Relaxed structures from a DFT study of Fe on Hf's site in free-standing monolayer 1T-HfS2

They can include metastable forms and reference structures, such as a clean host or a free molecule. Learned potentials proposed many of the starting structures, and made any amorphous part.

A slab (FeHf35S72, charge +1, net moment 5 μB), relaxed in HSE06:
108
Lattice="21.8967 0 0 -10.9484 18.9631 0 0 0 19" pbc="T T F"
S 20.097 1.039 7.969
S 16.394 1.065 7.99
S 0.033 4.206 8.021
S 14.576 4.226 8.036
S 18.224 4.233 7.991
S -1.824 7.373 8.048
S 7.322 16.831 8.02
S 3.651 16.856 8.048
S 5.416 1.022 8.129
S 9.106 1.05 8.08
S 12.764 1.053 8.055
S 3.637 4.179 8.074
S 7.282 4.204 8.083
S 10.932 4.217 8.066
S 1.829 7.365 8.06
S 5.466 7.367 8.071
S 9.115 7.379 8.074
S 12.762 7.387 8.066
S 16.419 7.382 8.055
S -3.652 10.542 8.07
S 0.002 10.534 8.061
S 3.653 10.533 8.064
S 7.301 10.546 8.071
S 10.948 10.554 8.082
S 14.592 10.552 8.079
S -5.48 13.713 8.101
S -1.829 13.698 8.078
S 1.827 13.694 8.061
S 5.485 13.696 8.06
S 9.147 13.724 8.074
S 12.771 13.762 8.128
S -3.666 16.853 8.102
S -0.007 16.855 8.07
S 1.718 0.948 8.178
S -7.311 16.864 8.164
S 10.987 17.001 8.177
Hf 18.268 0.036 9.346
Hf 20.051 3.124 9.347
Hf 16.415 3.165 9.443
Fe -0.001 0 9.499
Hf 7.291 0.001 9.521
Hf 10.948 0 9.5
Hf 14.606 -0.001 9.478
Hf 1.803 3.125 9.501
Hf 5.459 3.145 9.523
Hf 9.116 3.162 9.509
Hf 12.768 3.161 9.483
Hf -3.644 6.315 9.479
Hf -0.006 6.301 9.478
Hf 3.64 6.305 9.499
Hf 7.291 6.318 9.506
Hf 10.943 6.324 9.502
Hf 14.594 6.325 9.483
Hf -5.474 9.481 9.5
Hf -1.82 9.476 9.489
Hf 1.826 9.473 9.494
Hf 5.474 9.481 9.5
Hf 9.122 9.49 9.506
Hf 12.768 9.488 9.509
Hf -7.304 12.648 9.52
Hf -3.646 12.638 9.517
Hf 0.005 12.639 9.498
Hf 3.658 12.645 9.494
Hf 7.308 12.657 9.5
Hf 10.954 12.662 9.522
Hf -1.819 15.801 9.517
Hf 1.832 15.802 9.49
Hf 5.488 15.818 9.478
Hf 9.144 15.839 9.5
Hf -5.467 15.799 9.557
Hf -9.103 15.838 9.654
Hf -7.319 18.927 9.654
S -0.039 1.962 10.824
S 18.26 2.099 10.836
S 9.229 18.015 10.824
S 10.955 2.108 10.93
S 14.615 2.11 10.899
S -1.823 5.201 10.872
S 1.801 5.24 10.927
S 5.463 5.267 10.94
S 9.121 5.269 10.939
S 12.778 5.265 10.922
S 16.428 5.251 10.899
S -3.643 8.411 10.92
S 0 8.409 10.917
S 3.647 8.417 10.929
S 7.296 8.43 10.935
S 10.946 8.43 10.939
S 14.6 8.422 10.93
S -5.471 11.581 10.944
S -1.814 11.576 10.934
S 1.833 11.584 10.925
S 5.482 11.596 10.929
S 9.119 11.598 10.94
S 0.016 14.745 10.934
S 3.666 14.758 10.917
S 7.311 14.784 10.926
S -1.816 17.91 10.945
S 1.843 17.913 10.92
S 5.532 17.941 10.871
S 3.627 2.132 10.98
S 7.298 2.107 10.952
S 12.772 11.59 10.951
S -7.275 14.73 11.009
S -3.628 14.737 10.964
S 10.916 14.756 10.979
S -9.149 17.925 11.031
S -5.446 17.898 11.01

A slab (FeHf35S72, charge +1, net moment 5 μB), relaxed in HSE06:
108
Lattice="21.8967 0 0 -10.9484 18.9631 0 0 0 19" pbc="T T F"
S 1.784 1.083 7.98
S 5.501 1.078 8.028
S 16.371 1.082 8.015
S 20.043 1.07 7.96
S 18.197 4.244 8.014
S 3.775 4.299 7.964
S 14.527 4.255 8.03
S 9.112 13.544 7.964
S -5.453 13.685 8.036
S 12.764 13.66 8.028
S -7.287 16.849 7.97
S -3.63 16.843 8.036
S 10.902 16.876 7.979
S 12.775 1.049 8.075
S 9.14 1.063 8.065
S -0.017 4.151 8.103
S 7.311 4.239 8.097
S 10.925 4.232 8.081
S -1.809 7.353 8.102
S 1.837 7.363 8.133
S 5.48 7.383 8.142
S 9.109 7.383 8.13
S 12.746 7.385 8.08
S 16.427 7.374 8.074
S -3.629 10.52 8.083
S 0.013 10.524 8.114
S 3.662 10.527 8.146
S 7.294 10.525 8.142
S 10.932 10.511 8.096
S 14.598 10.515 8.064
S -1.8 13.681 8.085
S 1.84 13.69 8.115
S 5.49 13.69 8.134
S 0.023 16.845 8.084
S 3.675 16.853 8.103
S 7.344 16.902 8.103
Hf 2.048 3.238 9.203
Hf 9.168 15.57 9.203
Fe -10.898 18.933 9.191
Hf 18.217 0.115 9.392
Hf 19.957 3.129 9.391
Hf 16.359 3.197 9.428
Hf -9.135 15.847 9.404
Hf -7.344 18.949 9.404
Hf 14.579 0.007 9.525
Hf 5.558 3.131 9.518
Hf 9.147 3.153 9.515
Hf 12.757 3.165 9.499
Hf -0.008 6.284 9.543
Hf 10.944 6.323 9.544
Hf 14.586 6.332 9.499
Hf 18.232 6.333 9.524
Hf -5.472 9.493 9.5
Hf -1.822 9.468 9.533
Hf 12.791 9.464 9.514
Hf -3.643 12.64 9.504
Hf 11.015 12.584 9.518
Hf -7.284 12.663 9.451
Hf -5.481 15.806 9.455
Hf -1.82 15.797 9.505
Hf 1.838 15.807 9.534
Hf 5.502 15.827 9.543
Hf -3.661 18.939 9.452
Hf -0.009 18.956 9.501
Hf 7.312 6.317 9.581
Hf 3.671 6.372 9.588
Hf 1.81 9.481 9.551
Hf 5.479 9.478 9.579
Hf 9.133 9.471 9.581
Hf 0 12.642 9.55
Hf 7.265 12.597 9.588
Hf 3.642 12.655 9.552
S 3.581 2.126 10.823
S 10.898 14.798 10.823
S -9.172 17.937 10.762
S 7.299 2.074 10.941
S 10.946 2.1 10.945
S 14.585 2.129 10.919
S 18.128 2.175 10.87
S 1.839 5.127 10.881
S -1.835 5.182 10.917
S 12.778 5.265 10.946
S 16.397 5.267 10.919
S 14.603 8.433 10.944
S -5.483 11.599 10.92
S 12.801 11.604 10.94
S -7.326 14.773 10.865
S -3.668 14.759 10.914
S 7.427 14.806 10.881
S -5.509 17.921 10.865
S -1.839 17.911 10.92
S 5.543 17.96 10.918
S -0.546 1.517 11.04
S 5.474 5.233 10.971
S 9.135 5.248 10.98
S -3.656 8.416 10.954
S -0.004 8.389 10.974
S 3.642 8.421 11.016
S 7.304 8.425 11.013
S 10.971 8.428 10.98
S -1.832 11.581 10.958
S 1.827 11.587 10.985
S 5.476 11.598 11.016
S 9.153 11.605 10.971
S 0.002 14.758 10.959
S 3.681 14.772 10.974
S 1.831 17.921 10.954
S 9.361 18.677 11.04

A slab (FeHf35S72, net moment 6 μB), relaxed in HSE06:
108
Lattice="21.8967 0 0 -10.9484 18.9631 0 0 0 19" pbc="T T F"
S 1.786 1.034 8.081
S 5.463 1.047 8.063
S 9.12 1.048 8.064
S 12.776 1.048 8.065
S 16.432 1.047 8.064
S 20.108 1.034 8.08
S 0 4.218 8.068
S 3.637 4.212 8.065
S 7.296 4.214 8.055
S 10.948 4.212 8.056
S 14.6 4.213 8.056
S 18.259 4.211 8.066
S -1.818 7.374 8.079
S 1.817 7.374 8.078
S 5.466 7.376 8.065
S 9.121 7.376 8.054
S 12.776 7.375 8.055
S 16.43 7.375 8.066
S -3.645 10.538 8.075
S -0.001 10.536 8.081
S 3.644 10.538 8.075
S 7.293 10.541 8.063
S 10.948 10.538 8.052
S 14.602 10.541 8.063
S -5.472 13.703 8.073
S -1.825 13.697 8.079
S 1.824 13.697 8.08
S 5.47 13.703 8.074
S 9.121 13.711 8.061
S 12.774 13.711 8.061
S -7.299 16.857 8.065
S -3.654 16.853 8.074
S 0 16.853 8.074
S 3.653 16.853 8.076
S 7.297 16.857 8.066
S 10.947 16.906 8.085
Fe 0 -0.001 9.499
Hf 3.581 0 9.5
Hf 7.274 0 9.499
Hf 10.948 0 9.5
Hf 14.623 0 9.501
Hf 18.315 0 9.501
Hf -1.79 3.102 9.503
Hf 1.79 3.103 9.502
Hf 5.453 3.149 9.48
Hf 9.117 3.157 9.487
Hf 12.779 3.157 9.489
Hf 16.442 3.15 9.482
Hf -3.636 6.3 9.504
Hf 0 6.299 9.525
Hf 3.637 6.3 9.502
Hf 7.292 6.318 9.487
Hf 10.948 6.321 9.485
Hf 14.605 6.318 9.489
Hf -5.474 9.481 9.5
Hf -1.825 9.474 9.515
Hf 1.826 9.474 9.515
Hf 5.474 9.481 9.499
Hf 9.123 9.489 9.485
Hf 12.774 9.489 9.485
Hf -3.657 12.645 9.511
Hf 0 12.641 9.514
Hf 3.657 12.645 9.512
Hf -7.312 12.663 9.497
Hf 7.311 12.662 9.496
Hf 10.947 12.664 9.476
Hf -5.494 15.814 9.518
Hf -1.831 15.806 9.511
Hf 1.831 15.806 9.512
Hf 5.493 15.813 9.52
Hf -9.158 15.86 9.501
Hf 9.155 15.86 9.502
S 0.001 2.058 10.918
S 3.652 2.106 10.935
S 7.295 2.11 10.924
S 10.948 2.11 10.926
S 14.602 2.111 10.926
S 18.247 2.106 10.936
S -1.826 5.253 10.94
S 1.828 5.254 10.94
S 5.478 5.26 10.925
S 9.124 5.266 10.919
S 12.773 5.267 10.92
S 16.42 5.26 10.927
S -3.654 8.423 10.937
S 0 8.426 10.948
S 3.655 8.422 10.936
S 7.304 8.425 10.924
S 10.949 8.427 10.918
S 14.593 8.425 10.925
S -5.482 11.588 10.934
S -1.827 11.588 10.945
S 1.827 11.588 10.945
S 5.482 11.587 10.934
S 9.131 11.588 10.921
S 12.767 11.589 10.921
S -3.652 14.75 10.944
S 3.652 14.749 10.945
S 10.949 14.744 10.934
S -7.31 14.752 10.935
S 0 14.751 10.944
S 7.311 14.751 10.936
S -9.159 17.929 10.922
S -5.484 17.915 10.936
S -1.828 17.915 10.934
S 1.827 17.915 10.935
S 5.485 17.915 10.937
S 9.162 17.93 10.921

A slab (FeHf35S72, net moment 4 μB), relaxed in HSE06:
108
Lattice="21.8967 0 0 -10.9484 18.9631 0 0 0 19" pbc="T T F"
S 1.954 1.105 7.919
S 20.025 1.118 7.945
S 5.583 1.089 8.009
S 18.086 4.331 7.981
S 7.272 16.836 8.022
S 10.946 16.802 7.969
S 9.15 1.059 8.099
S 12.759 1.071 8.107
S 16.373 1.084 8.068
S 3.695 4.245 8.064
S 7.385 4.274 8.064
S 10.979 4.253 8.121
S 14.576 4.26 8.136
S 5.46 7.374 8.141
S 9.15 7.405 8.141
S 7.29 10.516 8.139
S 12.775 13.624 8.089
S 5.445 13.679 8.11
S 9.119 13.654 8.106
S -3.653 16.841 8.13
S -0.011 16.841 8.129
S 3.626 16.836 8.092
S -7.314 16.866 8.1
S 0.028 4.136 8.158
S 1.805 7.344 8.172
S -1.832 7.366 8.191
S 12.784 7.411 8.187
S 16.406 7.409 8.194
S -3.662 10.534 8.209
S -0.01 10.517 8.184
S 3.623 10.513 8.158
S 10.962 10.542 8.173
S 14.593 10.563 8.216
S -5.492 13.688 8.195
S -1.836 13.68 8.174
S 1.801 13.674 8.153
Hf 19.82 3.228 9.178
Fe 10.834 18.891 9.167
Hf 12.694 15.703 9.318
Hf 3.681 0.091 9.358
Hf 1.936 3.037 9.439
Hf 5.532 3.182 9.434
Hf 7.399 18.956 9.432
Hf 7.323 0.013 9.534
Hf 16.331 3.129 9.543
Hf 9.139 3.168 9.529
Hf 7.283 12.672 9.531
Hf 5.481 15.818 9.529
Hf 9.125 15.875 9.477
Hf 3.679 18.942 9.5
Hf 0.019 18.961 9.54
Hf 12.747 3.159 9.553
Hf 0.006 6.251 9.61
Hf 3.655 6.298 9.592
Hf 7.306 6.332 9.552
Hf 10.951 6.337 9.595
Hf 14.582 6.332 9.63
Hf -3.677 6.375 9.632
Hf -1.812 9.475 9.615
Hf 1.82 9.451 9.61
Hf 5.468 9.484 9.574
Hf 9.105 9.483 9.584
Hf 12.76 9.501 9.645
Hf 16.406 9.503 9.64
Hf 0.001 12.638 9.616
Hf 3.644 12.637 9.579
Hf 10.884 12.634 9.595
Hf -3.647 12.662 9.617
Hf -5.494 15.842 9.585
Hf -1.831 15.813 9.579
Hf 1.824 15.801 9.567
Hf -7.289 12.656 9.668
S 18.318 2.142 10.844
S 3.806 2.141 10.886
S 7.325 2.128 10.941
S -1.862 5.113 10.909
S 7.305 14.766 10.939
S 10.977 14.828 10.918
S 5.496 17.934 10.911
S 9.089 17.903 10.861
S -5.508 17.974 10.927
S 0.633 1.317 11.038
S 10.953 2.108 10.984
S 14.596 2.088 10.983
S 1.832 5.143 10.968
S 5.51 5.247 10.964
S 16.414 5.238 11.011
S 9.123 5.265 10.991
S 12.761 5.256 11.027
S -0.004 8.374 11.039
S 3.654 8.4 11.023
S 7.297 8.43 11.01
S 10.927 8.436 11.043
S -1.83 11.585 11.049
S 1.826 11.574 11.029
S 5.474 11.59 10.996
S 9.096 11.613 11.016
S -3.67 14.783 11.025
S -0.003 14.76 11.017
S 3.66 14.759 10.983
S -7.408 14.856 10.958
S -1.822 17.929 10.986
S 1.835 17.918 10.97
S -9.19 18.502 11.026
S -3.652 8.424 11.07
S 14.589 8.437 11.072
S -5.481 11.616 11.081
S 12.741 11.625 11.051

A slab (FeHf35S72, charge -1, net moment 5 μB), relaxed in HSE06:
108
Lattice="21.8967 0 0 -10.9484 18.9631 0 0 0 19" pbc="T T F"
S 7.297 4.213 8.047
S 10.949 4.21 8.048
S 9.121 7.376 8.047
S 12.777 7.376 8.048
S 10.949 10.537 8.047
S 1.786 1.032 8.081
S 5.466 1.044 8.059
S 9.122 1.044 8.062
S 12.776 1.045 8.065
S 16.432 1.044 8.065
S 20.108 1.032 8.084
S 0 4.219 8.07
S 3.636 4.212 8.061
S 14.6 4.212 8.051
S 18.261 4.21 8.065
S -1.817 7.375 8.082
S 1.816 7.376 8.082
S 5.464 7.378 8.062
S 16.432 7.376 8.065
S -3.642 10.538 8.079
S 0 10.536 8.089
S 3.642 10.539 8.081
S 7.291 10.542 8.062
S 14.605 10.541 8.062
S -5.469 13.702 8.077
S -1.822 13.694 8.087
S 1.824 13.695 8.089
S 5.468 13.702 8.082
S 9.119 13.709 8.061
S 12.777 13.708 8.059
S -3.652 16.848 8.078
S 0.001 16.848 8.079
S 3.653 16.849 8.082
S -7.296 16.854 8.064
S 7.294 16.854 8.07
S 10.947 16.9 8.081
Fe 0.001 -0.001 9.5
Hf 3.581 -0.001 9.498
Hf 7.273 0.001 9.497
Hf 10.948 0 9.5
Hf 14.623 -0.001 9.503
Hf 18.316 0.002 9.503
Hf -1.791 3.1 9.503
Hf 1.789 3.1 9.5
Hf 5.452 3.148 9.472
Hf 16.441 3.15 9.477
Hf 9.116 3.156 9.48
Hf 12.779 3.156 9.483
Hf -3.636 6.299 9.503
Hf 0 6.296 9.528
Hf 3.637 6.299 9.5
Hf 7.291 6.317 9.479
Hf 10.948 6.321 9.476
Hf 14.605 6.318 9.482
Hf -5.474 9.481 9.5
Hf -1.825 9.473 9.52
Hf 1.825 9.473 9.521
Hf 5.474 9.481 9.5
Hf 9.123 9.49 9.479
Hf 12.773 9.49 9.48
Hf -3.657 12.645 9.517
Hf 0 12.642 9.525
Hf 3.657 12.646 9.521
Hf -7.312 12.664 9.497
Hf 7.312 12.664 9.5
Hf 10.948 12.667 9.472
Hf -5.494 15.814 9.522
Hf -1.831 15.807 9.517
Hf 1.832 15.807 9.52
Hf 5.496 15.815 9.528
Hf -9.157 15.862 9.497
Hf 9.158 15.863 9.501
S 0.001 2.064 10.92
S 3.655 2.109 10.93
S 7.295 2.114 10.918
S 10.947 2.115 10.921
S 14.601 2.115 10.922
S 18.244 2.109 10.936
S -1.829 5.256 10.941
S 1.829 5.255 10.94
S 5.48 5.261 10.918
S 9.124 5.268 10.911
S 12.771 5.269 10.913
S 16.417 5.261 10.922
S -3.657 8.422 10.938
S 3.657 8.421 10.938
S 7.306 8.424 10.919
S 10.948 8.427 10.911
S 14.591 8.425 10.921
S -5.484 11.587 10.935
S 5.484 11.586 10.938
S 9.132 11.587 10.918
S 12.765 11.588 10.918
S 10.949 14.744 10.93
S -7.312 14.753 10.935
S -3.652 14.751 10.949
S 7.312 14.752 10.94
S -9.16 17.931 10.916
S -5.484 17.919 10.935
S -1.828 17.919 10.935
S 1.826 17.919 10.938
S 5.482 17.919 10.941
S 9.162 17.931 10.92
S 0 8.426 10.953
S -1.829 11.587 10.952
S 1.827 11.587 10.953
S -0.001 14.753 10.952
S 3.651 14.75 10.953

A slab (FeHf35S72, charge +2, net moment 2 μB), relaxed in rev-vdW-DF2:
108
Lattice="21.7761 0 0 -10.888 18.8586 0 0 0 19" pbc="T T F"
S 1.669 0.965 8.008
S 9.069 1.05 8.048
S 5.479 1.081 7.961
S 16.329 1.081 8.03
S -0.002 4.129 8.049
S 3.676 4.206 7.96
S 7.321 4.227 8.018
S 18.027 4.256 7.963
S 5.444 7.329 8.048
S 3.623 10.466 8.044
S 12.7 13.482 7.961
S 1.803 13.613 8.039
S 5.444 13.618 8.016
S 9.1 13.601 8.03
S -7.313 16.793 8.049
S -3.653 16.765 8.05
S -0.013 16.763 8.044
S 3.627 16.764 8.016
S 7.27 16.769 7.965
S 20.116 1.026 8.076
S 12.699 1.067 8.055
S 10.915 4.212 8.081
S 14.516 4.213 8.108
S -1.839 7.319 8.09
S 1.805 7.313 8.05
S 9.106 7.346 8.081
S 12.716 7.341 8.136
S 16.319 7.334 8.127
S -3.652 10.464 8.102
S -0.01 10.467 8.058
S 7.274 10.465 8.055
S 10.906 10.464 8.108
S 14.511 10.464 8.127
S -5.469 13.607 8.089
S -1.828 13.616 8.058
S 10.946 16.909 8.077
Hf 19.745 3.243 9.238
Hf 12.681 15.477 9.235
Hf 3.684 0.101 9.32
Hf 1.93 3.141 9.319
Fe 10.806 18.812 9.303
Hf 5.504 3.178 9.435
Hf 9.079 15.745 9.419
Hf 7.288 18.848 9.418
Hf 9.087 3.149 9.502
Hf 12.676 3.139 9.536
Hf 0.006 6.267 9.5
Hf 3.643 6.316 9.502
Hf 7.27 6.296 9.502
Hf -1.797 9.437 9.512
Hf 1.811 9.424 9.495
Hf 5.447 9.446 9.489
Hf 9.057 9.408 9.537
Hf -3.614 12.584 9.512
Hf 0.005 12.575 9.51
Hf 3.624 12.572 9.481
Hf 7.246 12.593 9.46
Hf -5.458 15.731 9.5
Hf -1.821 15.715 9.494
Hf 1.812 15.711 9.481
Hf 5.448 15.718 9.451
Hf 3.641 18.837 9.46
Hf -3.597 18.856 9.502
Hf 0.016 18.853 9.489
Hf 16.248 3.121 9.562
Hf 10.891 6.288 9.57
Hf 14.501 6.284 9.604
Hf -3.654 6.35 9.586
Hf 12.692 9.416 9.604
Hf 16.328 9.427 9.573
Hf -7.215 12.519 9.585
Hf 10.828 12.51 9.562
S 3.699 2.136 10.84
S 9.19 17.878 10.767
S 7.253 2.101 10.922
S 18.232 2.108 10.864
S -1.81 5.112 10.895
S 1.811 5.126 10.89
S 5.446 5.231 10.922
S 3.624 8.366 10.947
S 1.821 11.519 10.941
S 5.447 11.538 10.928
S -7.366 14.734 10.893
S -0.002 14.676 10.941
S 3.65 14.68 10.913
S 7.292 14.706 10.895
S 10.943 14.735 10.863
S -1.831 17.815 10.947
S 1.828 17.807 10.928
S 5.494 17.82 10.894
S -5.544 17.864 10.889
S 0.448 1.458 10.982
S 10.882 2.078 10.964
S 14.519 2.053 10.977
S 9.056 5.228 10.972
S 12.691 5.217 11.02
S 16.347 5.214 11.004
S 0.008 8.346 10.952
S -3.607 8.384 11.018
S 7.241 8.385 10.964
S 10.864 8.382 11.02
S 14.525 8.386 11.04
S -5.431 11.542 11.017
S -1.811 11.527 10.963
S 9.038 11.547 10.977
S 12.689 11.55 11.004
S -3.657 14.693 10.952
S -9.402 18.521 10.983

A slab (FeHf35S72, charge +1, net moment 3 μB), relaxed in rev-vdW-DF2:
108
Lattice="21.7761 0 0 -10.888 18.8586 0 0 0 19" pbc="T T F"
S 5.401 1.043 8.048
S 16.365 1.04 8.046
S 18.174 4.165 8.049
S 1.806 7.322 8.048
S 5.436 7.329 8.045
S 9.07 7.337 8.05
S -3.634 10.476 8.044
S -0.004 10.475 8.039
S 3.628 10.479 8.042
S 7.262 10.49 8.044
S 14.509 10.493 8.05
S -5.459 13.63 8.046
S -1.821 13.626 8.038
S 1.815 13.628 8.039
S 5.451 13.635 8.046
S 12.685 13.662 8.047
S -3.645 16.775 8.048
S -0.001 16.771 8.047
S 1.661 0.957 8.138
S 9.055 1.048 8.053
S 12.71 1.046 8.054
S 20.115 0.957 8.142
S 0.008 4.172 8.059
S 3.597 4.156 8.056
S 7.247 4.185 8.053
S 10.885 4.19 8.053
S 14.523 4.188 8.05
S -1.814 7.32 8.051
S 12.702 7.338 8.052
S 16.338 7.33 8.051
S 10.888 10.491 8.052
S 9.09 13.668 8.054
S -7.284 16.776 8.051
S 3.641 16.774 8.051
S 7.282 16.766 8.055
S 10.891 16.937 8.125
Hf 3.625 0.006 9.498
Hf 7.262 0.005 9.506
Hf 10.895 0.005 9.499
Hf 14.534 0.005 9.508
Hf 18.184 0.01 9.495
Hf 1.787 3.135 9.543
Hf 5.431 3.15 9.503
Hf 9.07 3.146 9.504
Hf 12.707 3.144 9.499
Hf 16.346 3.139 9.493
Hf 19.982 3.103 9.508
Hf -0.009 6.277 9.5
Hf 3.623 6.28 9.482
Hf 7.258 6.287 9.496
Hf 10.89 6.284 9.5
Hf 14.52 6.283 9.496
Hf 18.155 6.267 9.501
Hf -1.815 9.426 9.493
Hf 1.812 9.427 9.488
Hf 5.438 9.43 9.492
Hf 9.073 9.43 9.497
Hf 12.7 9.43 9.503
Hf 16.335 9.42 9.496
Hf -3.628 12.572 9.485
Hf 0.002 12.571 9.483
Hf 3.63 12.577 9.486
Hf 7.258 12.575 9.481
Hf 10.879 12.578 9.503
Hf 14.518 12.565 9.499
Hf -9.073 15.715 9.506
Hf -5.444 15.719 9.489
Hf -1.814 15.716 9.488
Hf 1.816 15.718 9.493
Hf 5.445 15.73 9.496
Hf 9.063 15.735 9.538
Fe -10.804 18.779 9.477
S 0.007 1.911 10.869
S 7.245 2.095 10.947
S 10.887 2.096 10.947
S 14.528 2.097 10.945
S 5.43 5.237 10.943
S 9.066 5.242 10.948
S 12.704 5.24 10.948
S 16.338 5.232 10.944
S -3.63 8.378 10.942
S -0.001 8.378 10.941
S 3.625 8.375 10.936
S 7.253 8.386 10.941
S 10.884 8.388 10.948
S 14.518 8.384 10.944
S -5.452 11.539 10.941
S -1.818 11.528 10.935
S 1.814 11.527 10.934
S 5.451 11.537 10.935
S 9.069 11.539 10.942
S 12.7 11.538 10.945
S -3.639 14.673 10.937
S -0.004 14.67 10.936
S 3.634 14.672 10.94
S -1.829 17.812 10.944
S 1.819 17.814 10.944
S -9.228 17.897 10.891
S 9.24 17.899 10.866
S 3.621 2.078 10.958
S 18.152 2.089 10.955
S -1.805 5.21 10.954
S 1.805 5.22 10.962
S -7.279 14.7 10.953
S 7.272 14.691 10.959
S 10.896 14.687 10.957
S -5.484 17.813 10.952
S 5.478 17.817 10.951

A slab (FeHf35S72, net moment 2 μB), relaxed in rev-vdW-DF2:
108
Lattice="21.7761 0 0 -10.888 18.8586 0 0 0 19" pbc="T T F"
S 5.412 1.037 8.038
S 9.065 1.039 8.05
S -0.004 4.179 8.044
S 3.604 4.168 8.038
S 7.251 4.187 8.04
S 10.89 4.187 8.043
S 14.528 4.185 8.046
S 18.174 4.163 8.047
S 5.432 7.331 8.05
S 9.071 7.337 8.043
S 12.707 7.336 8.045
S 10.888 10.489 8.046
S 12.692 13.658 8.047
S -7.271 16.765 8.044
S 1.664 0.961 8.098
S 12.715 1.039 8.053
S 16.373 1.032 8.055
S 20.114 0.959 8.124
S -1.809 7.325 8.059
S 1.808 7.326 8.058
S 16.344 7.329 8.052
S -3.627 10.478 8.059
S 0 10.475 8.062
S 3.627 10.48 8.061
S 7.257 10.492 8.053
S 14.519 10.491 8.052
S -5.45 13.629 8.06
S -1.816 13.621 8.062
S 1.818 13.622 8.065
S 5.449 13.633 8.066
S 9.081 13.664 8.055
S -3.64 16.762 8.058
S 0.002 16.76 8.061
S 3.643 16.761 8.066
S 7.272 16.771 8.06
S 10.886 16.941 8.126
Fe 0 0 9.499
Hf 3.569 0.005 9.48
Hf 7.237 0 9.497
Hf 10.888 0 9.5
Hf 14.539 0 9.504
Hf -1.789 3.098 9.499
Hf 1.789 3.09 9.481
Hf 5.425 3.132 9.48
Hf 9.067 3.14 9.487
Hf 12.708 3.14 9.491
Hf 16.35 3.131 9.49
Hf -3.619 6.269 9.5
Hf 0.002 6.264 9.51
Hf 3.619 6.268 9.497
Hf 7.253 6.282 9.487
Hf 10.888 6.286 9.489
Hf 14.522 6.282 9.492
Hf -5.444 9.429 9.5
Hf -1.813 9.423 9.509
Hf 1.815 9.423 9.51
Hf 5.444 9.429 9.501
Hf 9.074 9.435 9.491
Hf 12.701 9.436 9.492
Hf -7.267 12.588 9.5
Hf -3.634 12.577 9.509
Hf 0 12.572 9.512
Hf 3.635 12.575 9.514
Hf 7.27 12.59 9.503
Hf 10.886 12.595 9.491
Hf -5.462 15.729 9.509
Hf -1.82 15.719 9.51
Hf 1.82 15.719 9.514
Hf 5.461 15.726 9.521
Hf -9.099 15.758 9.5
Hf 9.097 15.77 9.519
Hf 7.318 18.854 9.517
S 0.001 1.919 10.874
S 3.615 2.087 10.939
S 7.245 2.097 10.935
S 10.887 2.099 10.94
S 14.528 2.097 10.943
S 1.807 5.195 10.945
S 5.439 5.226 10.935
S 9.071 5.237 10.936
S 12.705 5.237 10.939
S 16.338 5.229 10.94
S -3.631 8.368 10.949
S 3.631 8.366 10.948
S 7.262 8.379 10.94
S 10.888 8.383 10.939
S 14.515 8.38 10.941
S -5.456 11.53 10.949
S 9.08 11.533 10.943
S 12.698 11.534 10.941
S -5.486 17.826 10.944
S -1.827 17.82 10.947
S -9.227 17.901 10.873
S 9.224 17.898 10.901
S 18.16 2.093 10.955
S -1.804 5.2 10.952
S 0 8.369 10.955
S -1.819 11.522 10.956
S 1.817 11.522 10.958
S 5.456 11.528 10.951
S -7.287 14.696 10.953
S -3.64 14.674 10.955
S -0.001 14.671 10.958
S 3.637 14.672 10.962
S 7.285 14.691 10.962
S 10.892 14.68 10.956
S 1.824 17.82 10.951
S 5.477 17.823 10.962
